Relaxed structures from a DFT study of one Cu atom on free-standing pristine monolayer GaSe

They can include metastable forms and reference structures, such as a clean host or a free molecule. Learned potentials proposed many of the starting structures, and made any amorphous part.

A slab (CuGa32Se32, net moment 1 μB), relaxed in r2SCAN+rVV10:
65
Lattice="15.0029 0 0 -7.5014 12.9929 0 0 0 19" pbc="T T F"
Se 1.876 1.084 6.516
Se 5.633 1.074 6.47
Se 9.366 1.074 6.47
Se 13.124 1.084 6.515
Se -0.002 4.327 6.505
Se 3.745 4.344 6.47
Se 7.499 4.331 6.482
Se 11.255 4.344 6.47
Se -1.876 7.58 6.496
Se 1.873 7.58 6.496
Se 5.611 7.576 6.47
Se 9.388 7.576 6.47
Se -3.757 10.83 6.505
Se -0.001 10.827 6.497
Se 3.753 10.83 6.505
Se 7.5 10.826 6.514
Ga 3.773 2.18 7.644
Ga 7.499 2.161 7.635
Ga 11.227 2.18 7.644
Ga -1.884 5.414 7.65
Ga 1.88 5.414 7.649
Ga 5.621 5.416 7.635
Ga 9.379 5.416 7.634
Ga 7.499 8.636 7.643
Ga 3.752 8.657 7.65
Ga -1.874 11.916 7.649
Ga -0.002 2.164 7.661
Ga -3.756 8.657 7.65
Ga -0.002 8.662 7.656
Ga -5.629 11.911 7.662
Ga 1.871 11.916 7.651
Ga 5.626 11.911 7.661
Ga -0.002 2.18 10.096
Ga 3.784 2.185 10.084
Ga 7.5 2.164 10.067
Ga 11.218 2.185 10.084
Ga -1.886 5.414 10.082
Ga 1.882 5.413 10.082
Ga 5.623 5.415 10.067
Ga 9.377 5.414 10.066
Ga 7.501 8.624 10.083
Ga -3.757 8.655 10.083
Ga 0 8.662 10.087
Ga 3.754 8.654 10.082
Ga -5.617 11.903 10.097
Ga -1.874 11.918 10.082
Ga 1.87 11.918 10.083
Ga 5.613 11.903 10.096
Se 5.64 1.087 11.244
Se 9.36 1.087 11.243
Se -0.002 4.34 11.248
Se 3.76 4.342 11.243
Se 7.5 4.331 11.221
Se 11.239 4.342 11.244
Se -1.88 7.578 11.242
Se 1.878 7.577 11.242
Se 5.621 7.565 11.243
Se 9.38 7.564 11.243
Se -3.746 10.824 11.248
Se -0.002 10.832 11.241
Se 3.742 10.823 11.248
Se 1.854 1.073 11.292
Se 13.147 1.071 11.294
Se 7.499 10.851 11.296
Cu 0.001 0.001 12.531

A slab (CuGa32Se32, net moment 1 μB), relaxed in r2SCAN+rVV10:
65
Lattice="15.0029 0 0 -7.5014 12.9929 0 0 0 19" pbc="T T F"
Se 1.879 1.086 6.46
Se 5.624 1.082 6.479
Se 9.37 1.087 6.461
Se 13.126 1.101 6.47
Se -0.004 4.338 6.478
Se 3.748 4.332 6.479
Se 7.501 4.332 6.48
Se 11.253 4.338 6.478
Se -1.877 7.58 6.486
Se 1.867 7.579 6.478
Se 5.624 7.574 6.46
Se 9.382 7.579 6.478
Se -3.748 10.822 6.478
Se -0.006 10.822 6.478
Se 3.734 10.819 6.47
Se 7.516 10.819 6.47
Ga 0.012 2.171 7.63
Ga 3.746 2.165 7.634
Ga 7.502 2.164 7.634
Ga 11.237 2.171 7.631
Ga -1.877 5.415 7.639
Ga 1.874 5.415 7.637
Ga 5.625 5.418 7.634
Ga 9.376 5.415 7.638
Ga 3.751 8.648 7.631
Ga 7.497 8.649 7.631
Ga -3.752 8.662 7.639
Ga -0.002 8.662 7.64
Ga -5.616 11.92 7.631
Ga -1.877 11.91 7.638
Ga 1.863 11.92 7.631
Ga 5.625 11.911 7.56
Ga 5.625 11.91 9.982
Ga 0.017 2.179 10.065
Ga 3.752 2.167 10.067
Ga 7.498 2.167 10.067
Ga 11.233 2.179 10.065
Ga -1.877 5.41 10.069
Ga 1.874 5.414 10.069
Ga 5.624 5.412 10.067
Ga 9.375 5.414 10.07
Ga 3.747 8.64 10.065
Ga 7.503 8.64 10.065
Ga -3.755 8.664 10.07
Ga 0.003 8.664 10.07
Ga -5.608 11.92 10.066
Ga -1.877 11.911 10.07
Ga 1.854 11.919 10.066
Se 1.879 1.086 11.232
Se 5.625 1.083 11.225
Se 9.37 1.086 11.232
Se 13.127 1.075 11.239
Se 0.002 4.334 11.23
Se 3.749 4.331 11.224
Se 7.5 4.331 11.224
Se 11.247 4.334 11.231
Se -1.877 7.579 11.224
Se 1.874 7.575 11.232
Se 5.625 7.573 11.231
Se 9.376 7.575 11.232
Se -3.748 10.829 11.232
Se -0.005 10.83 11.231
Se 3.756 10.831 11.239
Se 7.493 10.831 11.241
Cu 5.626 11.908 12.54

A slab (CuGa32Se32, net moment 1 μB), relaxed in r2SCAN+rVV10:
65
Lattice="15.0029 0 0 -7.5014 12.9929 0 0 0 19" pbc="T T F"
Se 1.843 1.1 6.52
Se 5.598 1.1 6.517
Se 9.356 1.09 6.474
Se 13.088 1.089 6.475
Se 3.721 4.343 6.511
Se 11.222 4.348 6.487
Se -0.026 4.361 6.475
Se 7.467 4.361 6.474
Se -1.892 7.593 6.474
Se 1.846 7.597 6.502
Se 5.595 7.597 6.501
Se 9.332 7.593 6.474
Se -3.781 10.842 6.517
Se -0.035 10.847 6.512
Se 3.72 10.843 6.502
Se 7.475 10.847 6.511
Ga -0.054 2.195 7.645
Ga 7.494 2.196 7.645
Ga 11.222 2.178 7.64
Ga -1.902 5.433 7.64
Ga 9.343 5.433 7.64
Ga -3.781 8.651 7.645
Ga 3.722 2.179 7.667
Ga 1.839 5.43 7.655
Ga 5.602 5.431 7.655
Ga -0.034 8.673 7.655
Ga 3.72 8.679 7.661
Ga 7.474 8.673 7.655
Ga -5.654 11.927 7.667
Ga -1.909 11.929 7.668
Ga 1.848 11.933 7.655
Ga 5.593 11.933 7.655
Ga -0.067 2.204 10.085
Ga 3.721 2.195 10.102
Ga 7.505 2.202 10.086
Ga 11.222 2.181 10.072
Ga -1.904 5.432 10.072
Ga 1.836 5.43 10.087
Ga 5.605 5.43 10.088
Ga 9.345 5.432 10.071
Ga -3.781 8.64 10.085
Ga -0.036 8.671 10.087
Ga 3.721 8.679 10.092
Ga 7.476 8.671 10.087
Ga -5.667 11.92 10.102
Ga -1.896 11.921 10.103
Ga 1.849 11.936 10.088
Ga 5.592 11.935 10.087
Se 9.362 1.105 11.248
Se 13.082 1.104 11.249
Se 11.222 4.348 11.226
Se -0.042 4.359 11.249
Se 7.483 4.359 11.247
Se -1.902 7.581 11.248
Se 1.841 7.594 11.247
Se 5.6 7.594 11.247
Se 9.343 7.581 11.248
Se 3.72 10.849 11.247
Se 1.862 1.09 11.295
Se 5.576 1.089 11.3
Se 3.72 4.356 11.252
Se -0.023 10.84 11.251
Se 7.464 10.84 11.252
Se -3.782 10.867 11.301
Cu 3.72 0.019 12.526

A slab (CuGa32Se32, net moment 1 μB), relaxed in r2SCAN+rVV10:
65
Lattice="15.0029 0 0 -7.5014 12.9929 0 0 0 19" pbc="T T F"
Se 5.51 7.532 6.867
Se 9.49 7.532 6.867
Se 5.623 1.078 7.025
Se 9.378 1.078 7.025
Se -0.001 4.306 7.034
Se 3.719 4.296 7.003
Se 7.5 4.334 7.002
Se 11.281 4.296 7.003
Se -1.862 7.582 7.033
Se 1.86 7.582 7.033
Se 7.5 10.725 7.041
Se -0.001 10.832 7.039
Se 1.855 1.035 7.1
Se 13.146 1.035 7.1
Se -3.765 10.84 7.091
Se 3.763 10.84 7.091
Ga 5.598 5.426 8.121
Ga 9.402 5.426 8.121
Ga 7.5 8.351 8.096
Ga -0.001 2.165 8.238
Ga 3.754 2.158 8.197
Ga 7.5 2.174 8.17
Ga 11.246 2.158 8.197
Ga -1.873 5.406 8.179
Ga 1.871 5.406 8.179
Ga -3.764 8.633 8.172
Ga 3.761 8.633 8.172
Ga -0.001 8.664 8.199
Ga -1.862 11.922 8.211
Ga 1.859 11.922 8.211
Ga -5.626 11.882 8.267
Ga 5.623 11.883 8.267
Cu 7.499 10.749 9.557
Ga 3.766 2.201 10.623
Ga 7.5 2.177 10.602
Ga 11.234 2.201 10.623
Ga -1.88 5.427 10.611
Ga 1.877 5.427 10.611
Ga 5.629 5.455 10.556
Ga 9.371 5.455 10.556
Ga 7.5 8.568 10.558
Ga -3.778 8.661 10.605
Ga -0.001 8.682 10.626
Ga 3.775 8.661 10.605
Ga -1.867 11.932 10.64
Ga 1.865 11.932 10.64
Ga -0.001 2.198 10.665
Ga -5.646 11.948 10.791
Ga 5.643 11.948 10.792
Se 7.5 4.362 11.71
Se 5.633 1.107 11.787
Se 9.367 1.107 11.787
Se 1.901 1.155 11.82
Se 13.099 1.155 11.82
Se -0.001 4.37 11.792
Se 3.77 4.369 11.754
Se 11.23 4.369 11.754
Se -1.886 7.594 11.763
Se 1.883 7.595 11.763
Se 5.636 7.582 11.775
Se 9.364 7.582 11.774
Se -3.737 10.82 11.792
Se -0.001 10.841 11.803
Se 3.734 10.82 11.793
Se 7.5 11.04 12.133

A slab (CuGa32Se32, net moment 1 μB), relaxed in r2SCAN+rVV10:
65
Lattice="15.0029 0 0 -7.5014 12.9929 0 0 0 19" pbc="T T F"
Se 1.875 1.298 6.875
Se 5.642 1.074 7.194
Se 9.375 1.096 7.191
Se 13.109 1.074 7.194
Se -0.029 4.408 7.169
Se 3.777 4.407 7.17
Se 7.508 4.354 7.208
Se 11.243 4.354 7.208
Se -1.897 7.615 7.238
Se 1.874 7.618 7.201
Se 5.645 7.615 7.239
Se -3.762 10.827 7.216
Se -0.011 10.842 7.23
Se 3.759 10.842 7.23
Se 7.51 10.826 7.216
Se 9.376 7.609 7.283
Ga 0.009 2.21 8.201
Ga 3.74 2.209 8.202
Ga 1.874 5.446 8.328
Ga 7.508 2.184 8.352
Ga 11.243 2.184 8.352
Ga -1.893 5.449 8.371
Ga 5.641 5.448 8.371
Ga 9.375 5.423 8.392
Ga -3.755 8.701 8.435
Ga -0.005 8.675 8.382
Ga 3.753 8.675 8.382
Ga 7.504 8.701 8.435
Ga -5.627 11.793 8.442
Ga -1.903 11.91 8.386
Ga 1.874 11.93 8.367
Ga 5.652 11.91 8.386
Cu 1.875 0.994 9.422
Ga -0.012 2.146 10.717
Ga 3.759 2.145 10.719
Ga 7.514 2.176 10.782
Ga 11.237 2.177 10.782
Ga -1.88 5.407 10.797
Ga 1.874 5.413 10.756
Ga 5.628 5.407 10.797
Ga 9.375 5.422 10.823
Ga 0.002 8.655 10.814
Ga 3.746 8.655 10.814
Ga -1.889 11.884 10.819
Ga 1.874 11.913 10.793
Ga 5.637 11.884 10.819
Ga -3.726 8.674 10.87
Ga 7.474 8.674 10.871
Ga -5.627 11.594 10.897
Se 1.873 0.985 11.929
Se 5.611 1.096 11.904
Se 13.14 1.096 11.904
Se 0.018 4.285 11.895
Se 3.729 4.286 11.896
Se 9.375 1.088 11.954
Se 7.497 4.326 11.967
Se 11.253 4.326 11.967
Se -1.847 7.545 11.99
Se 5.595 7.545 11.989
Se 1.874 7.555 11.959
Se 9.375 7.584 11.991
Se 0.012 10.831 11.958
Se 3.736 10.831 11.958
Se -3.638 10.781 12.125
Se 7.386 10.782 12.125

A slab (CuGa32Se32, net moment 1 μB), relaxed in r2SCAN+rVV10:
65
Lattice="15.0029 0 0 -7.5014 12.9929 0 0 0 19" pbc="T T F"
Se 1.907 1.102 7.055
Se 5.629 1.084 7.134
Se 9.372 1.084 7.133
Se 13.094 1.102 7.058
Se 3.752 4.335 7.133
Se 7.499 4.331 7.117
Se 11.248 4.335 7.133
Se -0.002 4.352 7.131
Se -1.874 7.581 7.119
Se 1.872 7.581 7.119
Se 5.624 7.576 7.133
Se 9.377 7.576 7.133
Se -3.733 10.817 7.132
Se 0 10.825 7.12
Se 3.732 10.818 7.132
Se 7.501 10.791 7.057
Ga 0 2.151 8.24
Ga -5.638 11.918 8.239
Ga 5.639 11.918 8.242
Ga 3.746 2.164 8.283
Ga 7.5 2.172 8.287
Ga 11.254 2.164 8.282
Ga -1.882 5.424 8.286
Ga 1.878 5.424 8.286
Ga 5.63 5.411 8.287
Ga 9.369 5.411 8.286
Ga -3.746 8.653 8.286
Ga -0.001 8.662 8.285
Ga 3.743 8.654 8.286
Ga 7.5 8.667 8.282
Ga -1.865 11.91 8.288
Ga 1.864 11.91 8.288
Cu 0.002 0 9.497
Ga 3.746 2.164 10.72
Ga 7.501 2.173 10.716
Ga 11.254 2.164 10.719
Ga -1.881 5.424 10.715
Ga 1.877 5.423 10.715
Ga 5.63 5.411 10.716
Ga 9.369 5.411 10.715
Ga -3.745 8.653 10.716
Ga -0.001 8.662 10.72
Ga 3.743 8.655 10.715
Ga 7.501 8.666 10.72
Ga -1.866 11.909 10.716
Ga 1.865 11.91 10.717
Ga 0 2.15 10.758
Ga -5.64 11.919 10.76
Ga 5.64 11.919 10.759
Se 1.907 1.102 11.945
Se 5.629 1.084 11.869
Se 9.372 1.085 11.87
Se 13.094 1.102 11.942
Se 3.751 4.334 11.869
Se 7.499 4.332 11.885
Se 11.248 4.334 11.869
Se -0.002 4.351 11.869
Se -1.874 7.581 11.883
Se 1.872 7.58 11.883
Se 5.624 7.576 11.869
Se 9.377 7.576 11.869
Se -3.736 10.817 11.87
Se -0.001 10.825 11.883
Se 3.733 10.818 11.87
Se 7.5 10.79 11.943

A slab (CuGa32Se32, net moment 1 μB), relaxed in r2SCAN+rVV10:
65
Lattice="15.0029 0 0 -7.5014 12.9929 0 0 0 19" pbc="T T F"
Se 1.881 1.165 7.048
Se 13.118 1.165 7.049
Se 5.59 7.567 7.025
Se 9.409 7.567 7.027
Se 5.618 1.1 7.088
Se 9.382 1.1 7.089
Se 3.736 4.344 7.073
Se 7.5 4.336 7.1
Se 11.264 4.344 7.072
Se -0.001 4.386 7.083
Se -1.89 7.621 7.116
Se 1.887 7.621 7.116
Se -3.754 10.848 7.083
Se 3.751 10.848 7.084
Se -0.001 10.854 7.079
Se 7.5 10.905 7.145
Ga -0.001 2.216 8.225
Ga 3.746 2.205 8.24
Ga 7.5 2.17 8.242
Ga 11.253 2.205 8.24
Ga -1.887 5.44 8.245
Ga 1.884 5.44 8.245
Ga 5.617 5.431 8.24
Ga 9.384 5.43 8.239
Ga -0.002 8.698 8.25
Ga -1.877 11.929 8.242
Ga 1.874 11.929 8.242
Ga -5.6 12.01 8.195
Ga 5.597 12.01 8.196
Ga -3.797 8.687 8.252
Ga 3.794 8.686 8.252
Ga 7.499 7.869 8.498
Cu 7.501 10.196 9.374
Ga -5.558 12.006 10.637
Ga 5.554 12.005 10.637
Ga -0.001 2.206 10.663
Ga 3.748 2.2 10.672
Ga 7.5 2.173 10.671
Ga 11.252 2.2 10.673
Ga -1.884 5.434 10.675
Ga 1.881 5.434 10.674
Ga 5.62 5.43 10.672
Ga 9.379 5.429 10.671
Ga -3.777 8.689 10.689
Ga -0.002 8.699 10.674
Ga 3.774 8.688 10.689
Ga -1.869 11.932 10.675
Ga 1.866 11.932 10.676
Ga 7.499 8.391 10.889
Se 7.5 10.916 11.739
Se 1.871 1.133 11.843
Se 5.619 1.103 11.832
Se 9.381 1.103 11.832
Se 13.129 1.133 11.842
Se 3.739 4.343 11.846
Se 7.5 4.345 11.816
Se 11.26 4.343 11.846
Se -0.002 4.366 11.831
Se -1.88 7.611 11.821
Se 1.876 7.611 11.821
Se -3.758 10.86 11.836
Se -0.002 10.855 11.848
Se 3.755 10.86 11.835
Se 5.547 7.535 11.975
Se 9.451 7.535 11.974

A slab (CuGa32Se32, net moment 1 μB), relaxed in r2SCAN+rVV10:
65
Lattice="15.0029 0 0 -7.5014 12.9929 0 0 0 19" pbc="T T F"
Se 13.124 1.184 7.026
Se 3.671 10.797 7.027
Se 1.896 1.075 7.164
Se 5.637 1.081 7.168
Se 9.385 1.089 7.182
Se 0.022 4.326 7.178
Se 3.771 4.331 7.151
Se 7.517 4.339 7.168
Se 11.262 4.348 7.153
Se -1.849 7.575 7.169
Se 1.9 7.579 7.178
Se 5.653 7.581 7.163
Se 9.418 7.571 7.156
Se -3.714 10.813 7.156
Se 0 10.827 7.153
Se 7.57 10.798 7.262
Ga 5.383 12.062 8.117
Ga 0.006 2.145 8.31
Ga 3.769 2.175 8.324
Ga 7.504 2.175 8.328
Ga 11.264 2.175 8.327
Ga -1.866 5.41 8.324
Ga 1.903 5.409 8.324
Ga 5.637 5.41 8.324
Ga 9.403 5.413 8.327
Ga -3.72 8.656 8.336
Ga 0.017 8.672 8.324
Ga 3.782 8.683 8.31
Ga -1.852 11.904 8.327
Ga 1.882 11.912 8.327
Ga 7.545 8.568 8.363
Ga -5.514 11.937 8.363
Cu 6.957 11.157 9.624
Ga 4.941 12.318 10.507
Ga -0.005 2.129 10.748
Ga 1.901 5.41 10.749
Ga 3.79 8.701 10.747
Ga 3.762 2.17 10.758
Ga 7.501 2.177 10.757
Ga 11.265 2.176 10.758
Ga -1.863 5.405 10.754
Ga 5.637 5.419 10.758
Ga 9.408 5.411 10.759
Ga 7.57 8.601 10.805
Ga -3.712 8.651 10.775
Ga 0.023 8.671 10.754
Ga -5.529 11.898 10.805
Ga -1.848 11.901 10.759
Ga 1.881 11.909 10.759
Se 1.888 1.085 11.917
Se 5.633 1.082 11.91
Se 9.376 1.094 11.9
Se 0.025 4.313 11.883
Se 3.768 4.332 11.92
Se 7.515 4.342 11.911
Se 11.265 4.349 11.926
Se -1.832 7.565 11.915
Se 1.913 7.583 11.883
Se 5.64 7.584 11.917
Se 0 10.823 11.926
Se 7.562 10.803 11.854
Se 13.13 1.133 11.974
Se 9.44 7.545 11.953
Se -3.681 10.806 11.954
Se 3.718 10.817 11.973
